Relaxed structures from a DFT study of an adlayer of OH on Mo(111)

They can include metastable forms and reference structures, such as a clean host or a free molecule. Learned potentials proposed many of the starting structures, and made any amorphous part.

A slab (H16Mo84O16), relaxed in rev-vdW-DF2 with the first 42 atoms held:
116
Lattice="11.7814 0 0 -5.8907 10.203 0 0 0 25" pbc="T T F"
Mo 9.257 0.486 6
Mo 1.683 1.943 6
Mo 5.891 3.401 6
Mo -1.683 4.859 6
Mo 2.525 6.316 6
Mo 6.732 7.774 6
Mo -0.841 9.231 6
Mo 6.732 0.972 6.909
Mo -0.841 2.429 6.909
Mo 3.366 3.887 6.909
Mo 7.574 5.344 6.909
Mo 0 6.802 6.909
Mo 4.208 8.26 6.909
Mo -3.366 9.717 6.909
Mo 0 0 7.818
Mo 4.208 1.458 7.818
Mo 8.415 2.915 7.818
Mo 0.842 4.373 7.818
Mo 5.049 5.83 7.818
Mo -2.525 7.288 7.818
Mo 1.683 8.745 7.818
Mo 9.257 0.486 8.727
Mo 1.683 1.943 8.727
Mo 5.891 3.401 8.727
Mo -1.683 4.859 8.727
Mo 2.525 6.316 8.727
Mo 6.732 7.774 8.727
Mo -0.841 9.231 8.727
Mo 6.732 0.972 9.636
Mo -0.841 2.429 9.636
Mo 3.366 3.887 9.636
Mo 7.574 5.344 9.636
Mo 0 6.802 9.636
Mo 4.208 8.26 9.636
Mo -3.366 9.717 9.636
Mo 0 0 10.545
Mo 4.208 1.458 10.545
Mo 8.415 2.915 10.545
Mo 0.842 4.373 10.545
Mo 5.049 5.83 10.545
Mo -2.525 7.288 10.545
Mo 1.683 8.745 10.545
Mo 9.239 0.491 11.432
Mo 1.677 1.957 11.465
Mo 5.886 3.399 11.474
Mo -1.698 4.862 11.472
Mo 2.52 6.305 11.469
Mo 6.739 7.755 11.456
Mo -0.837 9.222 11.462
Mo 6.708 0.994 12.347
Mo 4.213 8.23 12.303
Mo -3.375 9.707 12.32
Mo -0.863 2.452 12.357
Mo 3.385 3.873 12.409
Mo 7.575 5.314 12.396
Mo 0.014 6.786 12.371
Mo 11.763 0.014 13.258
Mo 4.179 1.47 13.303
Mo 8.37 2.901 13.343
Mo 0.839 4.38 13.321
Mo 5.059 5.777 13.309
Mo -2.522 7.282 13.298
Mo 1.682 8.717 13.325
Mo 9.245 0.486 14.043
Mo 1.665 1.927 14.133
Mo 6.746 7.757 14.143
Mo -0.825 9.191 14.137
Mo -1.656 4.944 14.241
Mo 2.533 6.253 14.223
Mo 5.866 3.389 14.335
Mo 4.289 8.247 14.942
Mo 6.607 0.882 14.996
Mo -3.434 9.691 14.989
Mo -0.876 2.426 15.069
Mo 7.595 5.446 15.2
Mo -0.034 6.889 15.198
Mo 3.349 3.78 15.277
Mo -2.534 7.4 15.845
Mo 4.147 1.277 15.876
Mo 0.87 4.207 15.857
Mo 5.012 5.92 15.861
Mo 1.949 8.904 15.947
Mo 5.714 10.191 15.859
O -2.077 3.96 16.135
Mo 8.488 2.229 16.253
O 6.931 3.691 16.251
O 1.792 6.867 16.303
O 7.522 0.477 16.806
O 10.361 1.452 16.905
H -1.534 4.263 16.944
H 2.347 6.255 16.888
O 4.087 8.92 16.944
O -2.727 9.844 16.966
H 1.801 2.064 17.054
O 2.234 2.948 17.052
O 3.494 5.082 17.082
O 8.112 6.163 17.113
O -0.862 7.146 17.096
H 6.546 3.68 17.155
H 7.279 6.536 17.528
H 4.503 8.184 17.475
H -3.622 10.017 17.468
H -0.715 6.309 17.611
O 0.82 0.134 17.711
O -0.131 4.609 17.655
O 5.598 6.779 17.679
H 6.141 0.948 17.796
H 10.6 1.756 17.808
H 3.509 4.468 17.843
O 5.178 1.196 17.903
H 4.728 0.393 18.242
O 8.313 2.651 18.23
H 8.523 3.58 18.443
H 0.214 4.129 18.429
H 5.203 6.3 18.431
H -5.502 9.843 18.43

A slab (H17Mo84O17), relaxed in rev-vdW-DF2 with the first 42 atoms held:
118
Lattice="11.7814 0 0 -5.8907 10.203 0 0 0 25" pbc="T T F"
Mo 9.257 0.486 6
Mo 1.683 1.943 6
Mo 5.891 3.401 6
Mo -1.683 4.859 6
Mo 2.525 6.316 6
Mo 6.732 7.774 6
Mo -0.841 9.231 6
Mo 6.732 0.972 6.909
Mo -0.841 2.429 6.909
Mo 3.366 3.887 6.909
Mo 7.574 5.344 6.909
Mo 0 6.802 6.909
Mo 4.208 8.26 6.909
Mo -3.366 9.717 6.909
Mo 0 0 7.818
Mo 4.208 1.458 7.818
Mo 8.415 2.915 7.818
Mo 0.842 4.373 7.818
Mo 5.049 5.83 7.818
Mo -2.525 7.288 7.818
Mo 1.683 8.745 7.818
Mo 9.257 0.486 8.727
Mo 1.683 1.943 8.727
Mo 5.891 3.401 8.727
Mo -1.683 4.859 8.727
Mo 2.525 6.316 8.727
Mo 6.732 7.774 8.727
Mo -0.841 9.231 8.727
Mo 6.732 0.972 9.636
Mo -0.841 2.429 9.636
Mo 3.366 3.887 9.636
Mo 7.574 5.344 9.636
Mo 0 6.802 9.636
Mo 4.208 8.26 9.636
Mo -3.366 9.717 9.636
Mo 0 0 10.545
Mo 4.208 1.458 10.545
Mo 8.415 2.915 10.545
Mo 0.842 4.373 10.545
Mo 5.049 5.83 10.545
Mo -2.525 7.288 10.545
Mo 1.683 8.745 10.545
Mo 9.273 0.49 11.434
Mo -1.691 4.876 11.445
Mo 1.688 1.949 11.472
Mo 5.869 3.412 11.483
Mo 2.545 6.287 11.456
Mo 6.742 7.765 11.498
Mo -0.857 9.233 11.458
Mo 6.734 0.997 12.29
Mo -0.842 2.435 12.337
Mo 0.014 6.795 12.31
Mo 4.225 8.251 12.337
Mo 3.396 3.861 12.417
Mo 7.557 5.334 12.396
Mo -3.353 9.735 12.402
Mo 8.399 2.931 13.236
Mo 1.725 8.739 13.215
Mo 4.198 1.434 13.341
Mo 0.831 4.384 13.298
Mo -5.879 10.195 13.302
Mo 5.04 5.802 13.363
Mo -2.53 7.313 13.357
Mo 9.272 0.478 14.109
Mo -0.806 9.223 14.072
Mo 1.601 1.96 14.218
Mo -1.714 4.884 14.176
Mo 2.565 6.305 14.161
Mo 6.779 7.79 14.215
Mo 5.852 3.318 14.396
Mo 6.869 0.897 14.939
Mo -0.877 2.416 15.024
Mo 0.14 6.87 14.973
Mo 4.199 8.262 15.08
Mo 3.269 3.896 15.21
Mo 7.508 5.361 15.17
Mo -3.366 9.748 15.285
Mo 8.42 2.756 15.833
Mo 0.704 4.489 15.805
Mo 11.64 0.024 15.912
Mo 5.054 5.948 15.922
Mo 1.688 8.788 15.86
Mo -2.206 7.314 16.025
O 2.628 1.641 16.088
Mo 4.684 1.117 16.244
O -2.435 5.257 16.191
O 4.917 3.143 16.279
O -1.84 9.293 16.755
O 6.566 0.275 16.931
H 2.193 1.858 16.947
O -0.814 3.387 16.949
H -1.91 4.723 16.87
O -0.227 6.32 16.996
O 2.245 3.984 17.138
O 6.782 5.648 17.09
O 4.603 7.671 17.076
O -4.437 9.678 17.125
H 7.175 0.898 17.468
H 7.369 6.362 17.527
H 0.441 6.837 17.522
O 8.392 1.95 17.628
H -0.661 2.655 17.599
H 3.73 7.65 17.552
H -4.323 8.796 17.568
O 10.851 0.753 17.687
H 4.775 4.07 17.705
O 1.897 7.968 17.722
H -2.221 9.411 17.663
H 9.231 1.433 17.826
H 2.631 4.621 17.773
O -3.266 7.367 17.869
O 4.489 4.947 18.096
O 4.302 1.208 18.218
H 11.317 0.331 18.433
H 1.676 8.593 18.437
H 3.821 1.998 18.525
H 5.303 5.298 18.51
H -2.783 7.087 18.666

A slab (H17Mo84O17), relaxed in rev-vdW-DF2 with the first 42 atoms held:
118
Lattice="11.7814 0 0 -5.8907 10.203 0 0 0 25" pbc="T T F"
Mo 9.257 0.486 6
Mo 1.683 1.943 6
Mo 5.891 3.401 6
Mo -1.683 4.859 6
Mo 2.525 6.316 6
Mo 6.732 7.774 6
Mo -0.841 9.231 6
Mo 6.732 0.972 6.909
Mo -0.841 2.429 6.909
Mo 3.366 3.887 6.909
Mo 7.574 5.344 6.909
Mo 0 6.802 6.909
Mo 4.208 8.26 6.909
Mo -3.366 9.717 6.909
Mo 0 0 7.818
Mo 4.208 1.458 7.818
Mo 8.415 2.915 7.818
Mo 0.842 4.373 7.818
Mo 5.049 5.83 7.818
Mo -2.525 7.288 7.818
Mo 1.683 8.745 7.818
Mo 9.257 0.486 8.727
Mo 1.683 1.943 8.727
Mo 5.891 3.401 8.727
Mo -1.683 4.859 8.727
Mo 2.525 6.316 8.727
Mo 6.732 7.774 8.727
Mo -0.841 9.231 8.727
Mo 6.732 0.972 9.636
Mo -0.841 2.429 9.636
Mo 3.366 3.887 9.636
Mo 7.574 5.344 9.636
Mo 0 6.802 9.636
Mo 4.208 8.26 9.636
Mo -3.366 9.717 9.636
Mo 0 0 10.545
Mo 4.208 1.458 10.545
Mo 8.415 2.915 10.545
Mo 0.842 4.373 10.545
Mo 5.049 5.83 10.545
Mo -2.525 7.288 10.545
Mo 1.683 8.745 10.545
Mo 9.271 0.49 11.437
Mo -1.691 4.873 11.442
Mo 1.688 1.949 11.469
Mo 5.872 3.414 11.486
Mo 2.542 6.289 11.459
Mo 6.739 7.766 11.493
Mo -0.855 9.234 11.453
Mo 6.732 0.993 12.295
Mo -0.838 2.433 12.332
Mo 0.009 6.799 12.32
Mo 4.224 8.248 12.336
Mo 3.391 3.86 12.409
Mo 7.559 5.339 12.394
Mo -3.349 9.735 12.397
Mo 8.398 2.929 13.243
Mo 1.716 8.738 13.223
Mo 4.206 1.443 13.335
Mo 0.826 4.384 13.29
Mo -2.527 7.313 13.326
Mo -5.875 10.192 13.303
Mo 5.041 5.803 13.365
Mo 9.268 0.476 14.1
Mo -0.814 9.219 14.076
Mo 1.612 1.948 14.215
Mo -1.715 4.893 14.182
Mo 2.554 6.3 14.163
Mo 6.787 7.784 14.219
Mo 5.893 3.347 14.347
Mo 6.846 0.901 14.956
Mo -0.864 2.407 15.011
Mo 0.135 6.866 15.015
Mo 4.194 8.265 15.057
Mo 3.253 3.878 15.175
Mo 7.508 5.364 15.173
Mo -3.372 9.756 15.287
Mo 8.452 2.753 15.823
Mo 0.723 4.453 15.803
Mo 11.625 0.01 15.919
Mo 1.685 8.782 15.867
Mo 5.038 5.981 15.964
Mo -2.292 7.365 16.007
O 2.656 1.627 16.095
O -2.428 5.296 16.194
Mo 4.686 1.049 16.289
O 4.911 3.13 16.327
O -1.854 9.29 16.784
O -0.857 3.362 16.934
H -1.909 4.785 16.89
O 6.584 0.263 16.962
H 2.264 1.912 16.96
O 0.04 6.131 17.003
O 2.258 3.942 17.068
O 4.687 7.765 17.059
O -4.441 9.682 17.108
H 4.861 3.652 17.204
O 6.808 5.625 17.165
H 7.24 0.907 17.453
H 0.728 6.616 17.529
H -4.271 8.779 17.516
O 8.337 1.948 17.646
H -0.692 2.625 17.579
H 2.861 4.516 17.647
H 3.818 7.764 17.55
O 10.838 0.758 17.69
H 6.696 4.812 17.695
O 2.017 7.988 17.715
H -2.251 9.359 17.691
O 4.331 5.076 17.794
O -3.162 7.452 17.818
H 9.192 1.466 17.857
H -3.843 6.737 17.881
O 4.255 1.288 18.227
H 11.327 0.356 18.432
H 1.742 8.574 18.444
H 4.652 5.571 18.567
H 4.957 1.071 18.864

A slab (H17Mo84O17), relaxed in rev-vdW-DF2 with the first 42 atoms held:
118
Lattice="11.7814 0 0 -5.8907 10.203 0 0 0 25" pbc="T T F"
Mo 9.257 0.486 6
Mo 1.683 1.943 6
Mo 5.891 3.401 6
Mo -1.683 4.859 6
Mo 2.525 6.316 6
Mo 6.732 7.774 6
Mo -0.841 9.231 6
Mo 6.732 0.972 6.909
Mo -0.841 2.429 6.909
Mo 3.366 3.887 6.909
Mo 7.574 5.344 6.909
Mo 0 6.802 6.909
Mo 4.208 8.26 6.909
Mo -3.366 9.717 6.909
Mo 0 0 7.818
Mo 4.208 1.458 7.818
Mo 8.415 2.915 7.818
Mo 0.842 4.373 7.818
Mo 5.049 5.83 7.818
Mo -2.525 7.288 7.818
Mo 1.683 8.745 7.818
Mo 9.257 0.486 8.727
Mo 1.683 1.943 8.727
Mo 5.891 3.401 8.727
Mo -1.683 4.859 8.727
Mo 2.525 6.316 8.727
Mo 6.732 7.774 8.727
Mo -0.841 9.231 8.727
Mo 6.732 0.972 9.636
Mo -0.841 2.429 9.636
Mo 3.366 3.887 9.636
Mo 7.574 5.344 9.636
Mo 0 6.802 9.636
Mo 4.208 8.26 9.636
Mo -3.366 9.717 9.636
Mo 0 0 10.545
Mo 4.208 1.458 10.545
Mo 8.415 2.915 10.545
Mo 0.842 4.373 10.545
Mo 5.049 5.83 10.545
Mo -2.525 7.288 10.545
Mo 1.683 8.745 10.545
Mo 9.273 0.49 11.435
Mo -1.692 4.876 11.444
Mo 1.687 1.948 11.472
Mo 5.87 3.413 11.481
Mo 2.545 6.288 11.457
Mo 6.74 7.766 11.498
Mo -0.857 9.233 11.458
Mo 6.735 0.996 12.29
Mo -0.84 2.434 12.337
Mo 0.014 6.796 12.31
Mo 4.226 8.251 12.339
Mo 3.396 3.861 12.415
Mo 7.558 5.335 12.395
Mo -3.354 9.735 12.403
Mo 8.399 2.929 13.237
Mo 1.725 8.741 13.217
Mo 4.197 1.437 13.336
Mo 0.832 4.384 13.298
Mo -5.88 10.195 13.304
Mo 5.038 5.802 13.365
Mo -2.531 7.315 13.355
Mo 9.276 0.476 14.109
Mo -0.808 9.225 14.072
Mo 1.608 1.958 14.228
Mo -1.714 4.887 14.173
Mo 2.563 6.306 14.16
Mo 6.779 7.791 14.219
Mo 5.856 3.32 14.379
Mo 6.86 0.898 14.942
Mo -0.876 2.418 15.019
Mo 0.139 6.872 14.973
Mo 4.198 8.259 15.085
Mo 3.273 3.888 15.208
Mo 7.508 5.363 15.169
Mo -3.368 9.753 15.287
Mo 8.431 2.765 15.823
Mo 0.698 4.49 15.802
Mo 11.643 0.026 15.913
Mo 5.052 5.936 15.924
Mo 1.687 8.791 15.862
Mo -2.208 7.313 16.023
O 2.64 1.65 16.11
O -2.437 5.255 16.189
Mo 4.696 1.129 16.254
O 4.936 3.149 16.259
O -1.843 9.291 16.752
O -0.83 3.386 16.948
H -1.909 4.721 16.867
O 6.57 0.305 16.951
H 2.267 1.906 16.99
O -0.238 6.327 16.996
O 2.236 4 17.118
O 6.78 5.632 17.094
O 4.6 7.658 17.078
O -4.439 9.671 17.129
H 7.238 0.936 17.439
H 7.364 6.348 17.527
H 0.43 6.843 17.522
O 8.377 1.939 17.632
H -0.67 2.65 17.593
H 3.725 7.632 17.552
H -4.337 8.784 17.563
H -2.251 9.406 17.648
O 10.855 0.757 17.686
O 1.892 7.966 17.724
H 9.223 1.433 17.825
H 4.692 4.043 17.783
H 2.616 4.599 17.791
O -3.264 7.357 17.869
O 4.465 4.962 18.096
O 4.199 1.287 18.2
H 11.343 0.355 18.429
H 1.692 8.597 18.439
H 5.296 5.288 18.497
H -2.779 7.061 18.659
H 4.928 1.165 18.831

A slab (H17Mo84O17), relaxed in rev-vdW-DF2 with the first 42 atoms held:
118
Lattice="11.7814 0 0 -5.8907 10.203 0 0 0 25" pbc="T T F"
Mo 9.257 0.486 6
Mo 1.683 1.943 6
Mo 5.891 3.401 6
Mo -1.683 4.859 6
Mo 2.525 6.316 6
Mo 6.732 7.774 6
Mo -0.841 9.231 6
Mo 6.732 0.972 6.909
Mo -0.841 2.429 6.909
Mo 3.366 3.887 6.909
Mo 7.574 5.344 6.909
Mo 0 6.802 6.909
Mo 4.208 8.26 6.909
Mo -3.366 9.717 6.909
Mo 0 0 7.818
Mo 4.208 1.458 7.818
Mo 8.415 2.915 7.818
Mo 0.842 4.373 7.818
Mo 5.049 5.83 7.818
Mo -2.525 7.288 7.818
Mo 1.683 8.745 7.818
Mo 9.257 0.486 8.727
Mo 1.683 1.943 8.727
Mo 5.891 3.401 8.727
Mo -1.683 4.859 8.727
Mo 2.525 6.316 8.727
Mo 6.732 7.774 8.727
Mo -0.841 9.231 8.727
Mo 6.732 0.972 9.636
Mo -0.841 2.429 9.636
Mo 3.366 3.887 9.636
Mo 7.574 5.344 9.636
Mo 0 6.802 9.636
Mo 4.208 8.26 9.636
Mo -3.366 9.717 9.636
Mo 0 0 10.545
Mo 4.208 1.458 10.545
Mo 8.415 2.915 10.545
Mo 0.842 4.373 10.545
Mo 5.049 5.83 10.545
Mo -2.525 7.288 10.545
Mo 1.683 8.745 10.545
Mo 9.245 0.484 11.443
Mo 1.68 1.952 11.465
Mo 5.886 3.403 11.463
Mo -1.699 4.864 11.461
Mo 2.526 6.298 11.456
Mo 6.726 7.758 11.464
Mo -0.845 9.223 11.459
Mo 6.709 0.987 12.337
Mo -0.859 2.446 12.347
Mo 4.199 8.224 12.337
Mo -3.376 9.708 12.331
Mo 3.393 3.883 12.397
Mo 7.569 5.32 12.393
Mo 0.02 6.792 12.362
Mo 11.754 0.01 13.277
Mo 4.192 1.47 13.297
Mo 8.387 2.9 13.315
Mo 0.849 4.385 13.292
Mo 5.041 5.796 13.317
Mo -2.545 7.286 13.291
Mo 1.688 8.7 13.29
Mo 9.231 0.45 14.086
Mo 1.679 1.926 14.12
Mo -0.822 9.202 14.143
Mo -1.663 4.951 14.198
Mo 6.726 7.782 14.159
Mo 5.903 3.379 14.287
Mo 2.569 6.282 14.273
Mo 6.642 0.859 14.988
Mo -0.863 2.444 15.035
Mo -3.409 9.696 15.014
Mo 4.265 8.29 15.076
Mo 7.557 5.415 15.209
Mo -0.088 6.898 15.172
Mo 3.345 3.782 15.279
Mo 0.858 4.242 15.818
Mo -2.562 7.378 15.836
Mo 11.688 0.056 15.874
Mo 4.225 1.327 15.874
Mo 5.049 5.894 15.87
O -2.084 4.013 16.075
Mo 1.781 8.786 16.058
Mo 8.484 2.326 16.205
O 1.73 6.66 16.247
O 6.816 3.651 16.261
O 7.623 0.543 16.844
O 10.335 1.509 16.866
H -1.56 4.288 16.911
O 2.092 3.021 16.979
H 6.196 3.284 16.988
O 4.597 8.95 17.036
O -2.611 9.963 16.965
H 1.702 2.12 17.12
O 3.936 4.684 17.096
O 8.134 6.109 17.099
O -0.923 7.067 17.106
H 1.932 6.425 17.179
H 2.435 0.002 17.495
H 5.066 8.185 17.496
O 5.039 2.275 17.578
H 4.266 3.895 17.614
O -0.183 4.617 17.615
H -0.805 6.186 17.567
H 7.297 6.442 17.553
O 0.959 0.467 17.662
H 7.172 0.479 17.721
O 5.684 6.691 17.702
H 10.511 1.896 17.754
O 1.167 8.618 17.924
H 0.312 8.122 17.954
O 8.477 2.714 18.189
H 5.031 1.803 18.43
H 8.271 3.649 18.374
H 0.151 4.133 18.391
H 5.242 6.228 18.437
H 0.474 0.171 18.452
